Relaxed surfaces of Ba3Sc2WO9 (P-3m1)

Miller indices refer to the conventional cell with roughly a = 5.9 Å, c = 7.2 Å. A slab's termination, or an adsorbate's site, needn't be the most stable one. Unless it was free, the lattice is the bulk crystal's, which may come from another functional.

A (01-11) slab (6 Ba, 18 O, 4 Sc and 2 W atoms), relaxed in r2SCAN with the first 15 atoms held:
30
Lattice="5.8229 0 0 -2.9115 8.7489 0 0 0 22.1511" pbc="T T F"
Sc 2.911 0.052 8.725
O 1.456 1.453 8.766
O 4.367 1.453 8.766
Sc 0 2.855 8.806
O 1.54 4.468 8.756
O 4.283 4.468 8.756
W 2.911 5.828 8.766
O -1.54 7.187 8.775
O 1.54 7.187 8.775
O 2.911 5.837 10.696
Ba 0 0.043 10.789
O 0 2.907 10.826
Ba 2.911 2.907 10.826
Ba 0 5.77 10.863
O 0 8.725 10.956
O -0.007 2.977 6.7
O 0.005 8.705 6.727
Ba -0.003 0.14 6.842
Ba 0 5.778 6.849
Ba 2.916 2.818 6.856
O 2.912 5.842 6.858
O 1.465 4.389 12.731
Sc 0.004 3.01 12.807
O 4.354 4.385 12.761
Sc 2.918 5.732 12.823
W -0.005 8.729 12.754
O 4.249 1.306 12.888
O -1.369 7.391 12.853
O 1.321 7.391 12.948
O 1.573 1.303 12.956

A (01-11) slab with H2O added as an adsorbate (6 Ba, 2 H, 19 O, 4 Sc and 2 W atoms), relaxed in r2SCAN with the first 6 atoms held:
33
Lattice="5.8229 0 0 -2.9115 8.7489 0 0 0 22.1511" pbc="T T F"
O -0.007 2.977 6.698
O 0.005 8.705 6.725
Ba -0.003 0.14 6.839
Ba 0 5.778 6.846
Ba 2.916 2.818 6.853
O 2.912 5.842 6.855
Sc 2.911 0.023 8.664
O 1.45 1.435 8.75
O 4.365 1.443 8.74
Sc 0.001 2.866 8.765
O 1.541 4.486 8.786
O 4.274 4.484 8.809
W 2.911 5.853 8.774
O -1.536 7.195 8.769
O 1.535 7.198 8.778
O 2.899 5.905 10.743
Ba -0.011 0.049 10.875
O 0.005 2.841 10.884
Ba 2.916 2.958 10.92
O 0.007 8.719 10.884
Ba 0.013 5.743 11
W 2.881 0.01 12.693
Sc 0.013 2.972 12.841
O -1.448 4.366 12.81
O 1.47 4.368 12.783
O -1.379 7.422 12.836
O 4.224 1.323 12.882
Sc 2.944 5.683 12.934
O 1.552 1.31 12.969
O 1.263 7.442 13.044
H 2.097 7.147 14.604
O 2.772 6.553 15.011
H -2.255 7.098 15.076

A (01-11) slab with H2O added as an adsorbate (6 Ba, 2 H, 19 O, 4 Sc and 2 W atoms), relaxed in r2SCAN with the first 9 atoms held:
33
Lattice="5.8229 0 0 -2.9115 8.7489 0 0 0 22.1511" pbc="T T F"
O 1.573 1.303 6.698
O 1.321 7.391 6.705
O 4.249 1.306 6.765
Sc 0.004 3.01 6.847
Sc 2.918 5.732 6.831
O -1.369 7.391 6.8
O 1.465 4.389 6.922
O 4.354 4.385 6.892
W -0.005 8.729 6.9
Ba -0.003 0.069 8.75
Ba 2.911 2.901 8.73
Ba 0.003 5.776 8.687
O 0.001 8.719 8.724
O 0.013 2.841 8.788
O 2.886 5.914 8.915
O 4.266 4.492 10.815
O -1.533 7.205 10.843
O 1.458 1.433 10.946
O 4.365 1.413 10.904
Sc -0.01 2.855 10.901
O 1.562 4.496 10.918
W 2.924 5.859 10.858
O 1.537 7.187 10.894
Sc 2.91 0.006 11.03
Ba -0.006 0.135 12.814
Ba 2.927 2.804 12.82
O 3.019 5.912 12.801
O -0.124 3.003 12.925
Ba -0.001 5.739 12.861
O 0.004 8.666 13.002
H 2.546 5.428 14.129
O 2.046 4.949 14.893
H 2.4 5.283 15.72

A (01-11) slab with H2O added as an adsorbate (6 Ba, 2 H, 19 O, 4 Sc and 2 W atoms), relaxed in r2SCAN with the first 9 atoms held:
33
Lattice="5.8229 0 0 -2.9115 8.7489 0 0 0 22.1511" pbc="T T F"
O 1.573 1.303 6.698
O 1.321 7.391 6.705
O 4.249 1.306 6.765
Sc 0.004 3.01 6.847
Sc 2.918 5.732 6.831
O -1.369 7.391 6.8
O 1.465 4.389 6.922
O 4.354 4.385 6.892
W -0.005 8.729 6.9
Ba -0.002 0.068 8.748
Ba 2.913 2.905 8.73
Ba -0.003 5.776 8.686
O 0.003 8.719 8.725
O -0.012 2.843 8.788
O 2.92 5.913 8.915
O 1.541 4.5 10.832
O 1.53 7.207 10.836
O 1.458 1.418 10.897
Sc 0.009 2.861 10.901
O 4.25 4.493 10.891
W 2.895 5.861 10.86
O -1.541 7.188 10.9
Sc 2.914 0.011 11.029
O 4.366 1.435 10.955
Ba 0.018 0.144 12.814
Ba 2.905 2.8 12.824
O 2.812 5.914 12.801
O 0.101 2.992 12.929
Ba -0.003 5.754 12.856
O -0.025 8.674 13
H 3.286 5.464 14.155
O 3.8 5.011 14.918
H 3.453 5.348 15.746

A (01-11) slab with H2O added as an adsorbate (6 Ba, 2 H, 19 O, 4 Sc and 2 W atoms), relaxed in r2SCAN with the first 9 atoms held:
33
Lattice="5.8229 0 0 -2.9115 8.7489 0 0 0 22.1511" pbc="T T F"
O 1.573 1.303 6.698
O 1.321 7.391 6.705
O 4.249 1.306 6.765
Sc 0.004 3.01 6.847
Sc 2.918 5.732 6.831
O -1.369 7.391 6.8
O 1.465 4.389 6.922
O 4.354 4.385 6.892
W -0.005 8.729 6.9
Ba -0.007 0.023 8.735
Ba 2.909 2.922 8.727
Ba 0.004 5.791 8.71
O -0.001 8.736 8.723
O 0.024 2.832 8.805
O 2.885 5.877 8.9
Sc -0.022 2.852 10.83
O 4.282 4.481 10.837
O -1.538 7.233 10.771
O 1.537 7.195 10.85
O 4.384 1.423 10.905
W 2.937 5.859 10.887
Sc 2.907 0.036 11.018
O 1.456 1.474 11.004
O 1.543 4.487 10.964
O 3.032 5.965 12.744
Ba 5.803 0.042 12.797
Ba 2.862 2.908 12.886
Ba 0.071 5.901 12.928
O -0.259 2.818 13.035
O 0.022 8.585 12.981
H 0.198 3.236 13.811
O 1.236 4.188 14.659
H 1.252 4.188 15.617

A (01-11) slab with H2O added as an adsorbate (6 Ba, 2 H, 19 O, 4 Sc and 2 W atoms), relaxed in r2SCAN with the first 9 atoms held:
33
Lattice="5.8229 0 0 -2.9115 8.7489 0 0 0 22.1511" pbc="T T F"
O 1.573 1.303 6.698
O 1.321 7.391 6.705
O 4.249 1.306 6.765
Sc 0.004 3.01 6.847
Sc 2.918 5.732 6.831
O -1.369 7.391 6.8
O 1.465 4.389 6.922
O 4.354 4.385 6.892
W -0.005 8.729 6.9
Ba 0.001 0.021 8.748
Ba 2.912 2.926 8.725
Ba -0.002 5.791 8.695
O 0.009 8.741 8.728
O -0.018 2.811 8.803
O 2.899 5.901 8.885
Sc 0.022 2.862 10.839
O 1.527 4.508 10.808
O -1.529 7.179 10.787
O 1.455 1.461 10.942
O 4.267 4.472 10.853
W 2.91 5.84 10.871
O 1.543 7.218 10.85
Sc 2.891 0.035 11.016
O 4.382 1.469 11.088
Ba -0.005 5.92 12.784
O 2.915 5.875 12.758
Ba 5.795 0.031 12.915
Ba 2.949 2.787 12.914
O -0.159 8.525 12.942
O 0.238 3.241 12.999
H -0.166 2.784 13.785
O 4.731 1.781 14.672
H 4.724 1.763 15.63

A (01-11) slab (6 Ba, 18 O, 4 Sc and 2 W atoms), relaxed in r2SCAN with the first 9 atoms held:
30
Lattice="5.8229 0 0 -2.9115 8.7489 0 0 0 22.1511" pbc="T T F"
O 1.573 1.303 6.698
O 1.321 7.391 6.705
O 4.249 1.306 6.765
Sc 0.004 3.01 6.847
Sc 2.918 5.732 6.831
O -1.369 7.391 6.8
O 1.465 4.389 6.922
O 4.354 4.385 6.892
W -0.005 8.729 6.9
Ba -0.002 0.054 8.737
Ba 2.912 2.913 8.717
Ba -0.001 5.779 8.684
O 0 8.724 8.727
O 0.003 2.822 8.787
O 2.903 5.926 8.904
O 1.546 4.485 10.832
O 4.27 4.487 10.815
O 1.456 1.431 10.949
Sc 0 2.863 10.893
W 2.909 5.85 10.876
O -1.537 7.197 10.883
O 1.533 7.197 10.874
Sc 2.91 0.012 11.031
O 4.36 1.434 10.951
Ba -0.003 0.121 12.811
Ba 2.915 2.847 12.764
Ba -0.002 5.775 12.797
O 2.91 5.815 12.773
O -0.012 3.059 12.942
O 0.003 8.643 13.005

A (01-11) slab with NH3 added as an adsorbate (6 Ba, 3 H, 1 N, 18 O, 4 Sc and 2 W atoms), relaxed in r2SCAN with the first 9 atoms held:
34
Lattice="5.8229 0 0 -2.9115 8.7489 0 0 0 22.1511" pbc="T T F"
O 1.573 1.303 6.698
O 1.321 7.391 6.705
O 4.249 1.306 6.765
Sc 0.004 3.01 6.847
Sc 2.918 5.732 6.831
O -1.369 7.391 6.8
O 1.465 4.389 6.922
O 4.354 4.385 6.892
W -0.005 8.729 6.9
Ba -0.002 0.047 8.737
Ba 2.912 2.909 8.715
Ba 0.001 5.778 8.689
O 0.001 8.717 8.729
O 0.003 2.821 8.782
O 2.905 5.94 8.91
O 1.548 4.475 10.827
O 4.267 4.472 10.806
O 1.456 1.418 10.921
O 4.364 1.42 10.926
Sc -0.001 2.857 10.872
W 2.912 5.841 10.886
O -1.532 7.192 10.916
O 1.533 7.194 10.907
Sc 2.912 0.005 11.031
Ba -0.003 0.141 12.786
Ba 2.918 2.842 12.755
Ba 0.002 5.698 12.846
O 2.914 5.781 12.776
O -0.017 3.016 12.928
O 2.92 0.016 13.032
H 0.012 7.972 14.655
N 0.012 7.233 15.398
H -0.815 7.354 15.971
H 0.799 7.394 16.015

A (01-11) slab with NH3 added as an adsorbate (6 Ba, 3 H, 1 N, 18 O, 4 Sc and 2 W atoms), relaxed in r2SCAN with the first 6 atoms held:
34
Lattice="5.8229 0 0 -2.9115 8.7489 0 0 0 22.1511" pbc="T T F"
O -0.007 2.977 6.698
O 0.005 8.705 6.725
Ba -0.003 0.14 6.839
Ba 0 5.778 6.846
Ba 2.916 2.818 6.853
O 2.912 5.842 6.855
Sc 2.913 0.024 8.666
O 1.452 1.437 8.748
O 4.369 1.44 8.741
Sc 0 2.865 8.764
O 1.54 4.487 8.787
O 4.273 4.481 8.804
W 2.911 5.851 8.774
O -1.534 7.194 8.77
O 1.536 7.198 8.78
O 2.907 5.899 10.741
Ba -0.002 0.046 10.881
O 0.005 2.85 10.887
Ba 2.913 2.956 10.941
O 0 8.727 10.884
Ba 0.003 5.737 11.003
W -0.005 8.74 12.693
Sc 0.004 2.969 12.839
O 1.465 4.367 12.812
O 4.367 4.367 12.836
O 4.249 1.31 12.901
Sc 2.92 5.708 12.932
O -1.352 7.417 12.872
O 1.579 1.307 12.973
O 1.304 7.416 12.962
N 2.882 6.305 15.183
H -2.295 7.087 15.186
H 1.951 6.672 15.336
H 3.125 5.663 15.924

A (01-11) slab with NH3 added as an adsorbate (6 Ba, 3 H, 1 N, 18 O, 4 Sc and 2 W atoms), relaxed in r2SCAN with the first 6 atoms held:
34
Lattice="5.8229 0 0 -2.9115 8.7489 0 0 0 22.1511" pbc="T T F"
O -0.007 2.977 6.698
O 0.005 8.705 6.725
Ba -0.003 0.14 6.839
Ba 0 5.778 6.846
Ba 2.916 2.818 6.853
O 2.912 5.842 6.855
Sc 2.914 0.024 8.669
O 4.367 1.438 8.747
O 1.452 1.434 8.756
Sc -0.001 2.865 8.788
O 1.541 4.492 8.787
O 4.268 4.484 8.805
W 2.91 5.854 8.76
O -1.535 7.19 8.762
O 1.538 7.195 8.771
O 2.905 5.912 10.747
Ba 0.004 0.1 10.889
O 0.005 2.86 10.895
O 0.006 8.672 10.88
Ba 2.908 2.943 10.977
Ba 0 5.724 10.977
W 0.004 8.706 12.689
O 1.472 4.412 12.815
O 4.343 4.41 12.833
Sc 2.912 5.784 12.831
O 4.239 1.288 12.869
Sc -0.005 3.044 12.919
O -1.354 7.386 12.888
O 1.599 1.274 12.951
O 1.335 7.394 12.979
H 0.2 1.337 14.934
N -0.067 2.291 15.16
H 4.816 2.284 15.533
H 0.566 2.653 15.862

A (01-11) slab with NH3 added as an adsorbate (6 Ba, 3 H, 1 N, 18 O, 4 Sc and 2 W atoms), relaxed in r2SCAN with the first 9 atoms held:
34
Lattice="5.8229 0 0 -2.9115 8.7489 0 0 0 22.1511" pbc="T T F"
O 1.573 1.303 6.698
O 1.321 7.391 6.705
O 4.249 1.306 6.765
Sc 0.004 3.01 6.847
Sc 2.918 5.732 6.831
O -1.369 7.391 6.8
O 1.465 4.389 6.922
O 4.354 4.385 6.892
W -0.005 8.729 6.9
Ba 0 0.055 8.74
Ba 2.911 2.915 8.722
Ba 0.001 5.779 8.682
O 0.002 8.731 8.727
O -0.004 2.824 8.794
O 2.91 5.918 8.9
O 1.542 4.497 10.827
O 4.27 4.485 10.84
O 1.438 1.418 10.934
Sc -0.004 2.865 10.896
W 2.911 5.85 10.871
O -1.531 7.196 10.866
O 1.54 7.21 10.856
Sc 2.91 0.024 11.021
O 4.359 1.446 10.981
Ba 0 0.087 12.791
Ba 2.867 2.865 12.819
Ba 0.002 5.823 12.782
O 2.907 5.854 12.768
O 0.089 3.072 12.967
O -0.013 8.588 12.989
H -0.624 3.073 14.605
N 4.49 3.053 15.38
H -1.238 3.897 15.936
H 4.715 2.29 16.008

A (01-11) slab with NH3 added as an adsorbate (6 Ba, 3 H, 1 N, 18 O, 4 Sc and 2 W atoms), relaxed in r2SCAN with the first 6 atoms held:
34
Lattice="5.8229 0 0 -2.9115 8.7489 0 0 0 22.1511" pbc="T T F"
O -0.007 2.977 6.698
O 0.005 8.705 6.725
Ba -0.003 0.14 6.839
Ba 0 5.778 6.846
Ba 2.916 2.818 6.853
O 2.912 5.842 6.855
Sc 2.914 0.029 8.714
O 1.457 1.447 8.744
O 4.372 1.439 8.751
Sc -0.002 2.87 8.756
O 1.541 4.487 8.781
O 4.276 4.476 8.776
W 2.915 5.841 8.753
O -1.533 7.189 8.763
O 1.536 7.188 8.798
O 2.949 5.873 10.719
Ba 0.043 0.071 10.843
O -0.016 2.882 10.865
Ba 2.909 2.851 10.945
Ba 0.005 5.781 10.904
O 2.827 0.034 11.001
O 1.458 7.34 12.748
Sc -0.01 3.086 12.81
O 1.474 4.402 12.776
O 4.339 4.393 12.802
Sc 2.946 5.737 12.787
O -1.324 7.357 12.911
W 0.135 8.576 12.928
O 1.252 1.308 13.02
O 4.136 1.326 12.971
H 0.779 0.776 13.672
N -0.049 8.67 14.912
H 3.169 0.725 15.44
H -0.768 8.167 15.41

A (01-11) slab with NH3 added as an adsorbate (6 Ba, 3 H, 1 N, 18 O, 4 Sc and 2 W atoms), relaxed in r2SCAN with the first 6 atoms held:
34
Lattice="5.8229 0 0 -2.9115 8.7489 0 0 0 22.1511" pbc="T T F"
O -0.007 2.977 6.698
O 0.005 8.705 6.725
Ba -0.003 0.14 6.839
Ba 0 5.778 6.846
Ba 2.916 2.818 6.853
O 2.912 5.842 6.855
Sc 2.911 0.029 8.688
O 1.454 1.443 8.75
O 4.368 1.444 8.747
Sc 0.002 2.867 8.762
O 1.546 4.486 8.783
O 4.276 4.488 8.793
W 2.911 5.85 8.753
O -1.539 7.192 8.775
O 1.537 7.189 8.784
O 2.911 5.882 10.74
Ba 0 0.064 10.905
O -0.002 2.88 10.877
Ba 2.913 2.923 10.948
O 0.002 8.716 10.912
Ba 0.001 5.768 10.981
Sc 0.003 3.003 12.821
O 1.467 4.393 12.825
O 4.357 4.393 12.849
Sc 2.915 5.755 12.803
W -0.001 8.731 12.765
O 1.565 1.317 12.931
O 4.253 1.318 12.912
O -1.366 7.392 12.873
O 1.35 7.391 12.913
N -0.043 8.64 15.066
H 0.123 7.681 15.343
H 1.957 0.19 15.387
H 3.582 0.492 15.46

A (01-11) slab with NH3 added as an adsorbate (6 Ba, 3 H, 1 N, 18 O, 4 Sc and 2 W atoms), relaxed in r2SCAN with the first 6 atoms held:
34
Lattice="5.8229 0 0 -2.9115 8.7489 0 0 0 22.1511" pbc="T T F"
O -0.007 2.977 6.698
O 0.005 8.705 6.725
Ba -0.003 0.14 6.839
Ba 0 5.778 6.846
Ba 2.916 2.818 6.853
O 2.912 5.842 6.855
Sc 2.91 0.024 8.664
O 1.452 1.438 8.745
O 4.368 1.441 8.747
Sc 0.002 2.865 8.762
O 1.543 4.484 8.791
O 4.277 4.485 8.803
W 2.911 5.851 8.774
O -1.535 7.196 8.774
O 1.535 7.196 8.784
O 2.909 5.896 10.739
Ba -0.003 0.045 10.882
O 0.008 2.848 10.888
Ba 2.915 2.958 10.94
O -0.007 8.738 10.883
Ba 0.002 5.737 11
W -0.004 8.741 12.692
Sc 0.006 2.968 12.838
O 1.465 4.369 12.819
O 4.368 4.369 12.835
O 4.247 1.311 12.915
Sc 2.919 5.709 12.931
O -1.346 7.417 12.886
O 1.312 7.42 12.938
O 1.578 1.305 12.979
H 3.206 7.302 15.054
N 2.841 6.361 15.165
H 1.872 6.433 15.448
H 3.367 5.885 15.886

A (01-11) slab (6 Ba, 18 O, 4 Sc and 2 W atoms), relaxed in r2SCAN with the first 6 atoms held:
30
Lattice="5.8229 0 0 -2.9115 8.7489 0 0 0 22.1511" pbc="T T F"
O -0.007 2.977 6.698
O 0.005 8.705 6.725
Ba -0.003 0.14 6.839
Ba 0 5.778 6.846
Ba 2.916 2.818 6.853
O 2.912 5.842 6.855
Sc 2.911 0.027 8.67
O 1.452 1.439 8.747
O 4.369 1.441 8.746
Sc 0.001 2.864 8.769
O 1.545 4.486 8.788
O 4.276 4.488 8.801
W 2.911 5.852 8.761
O -1.537 7.194 8.772
O 1.536 7.192 8.78
O 2.907 5.897 10.746
Ba 0.001 0.066 10.9
O 0.005 2.862 10.892
O 0.002 8.708 10.883
Ba 2.912 2.945 10.958
Ba 0 5.742 10.987
W 0 8.725 12.696
O 1.469 4.391 12.808
O 4.355 4.391 12.821
Sc 2.913 5.752 12.845
O 1.585 1.3 12.933
O 4.245 1.305 12.89
Sc 0.001 2.996 12.85
O -1.35 7.401 12.876
O 1.333 7.404 12.929
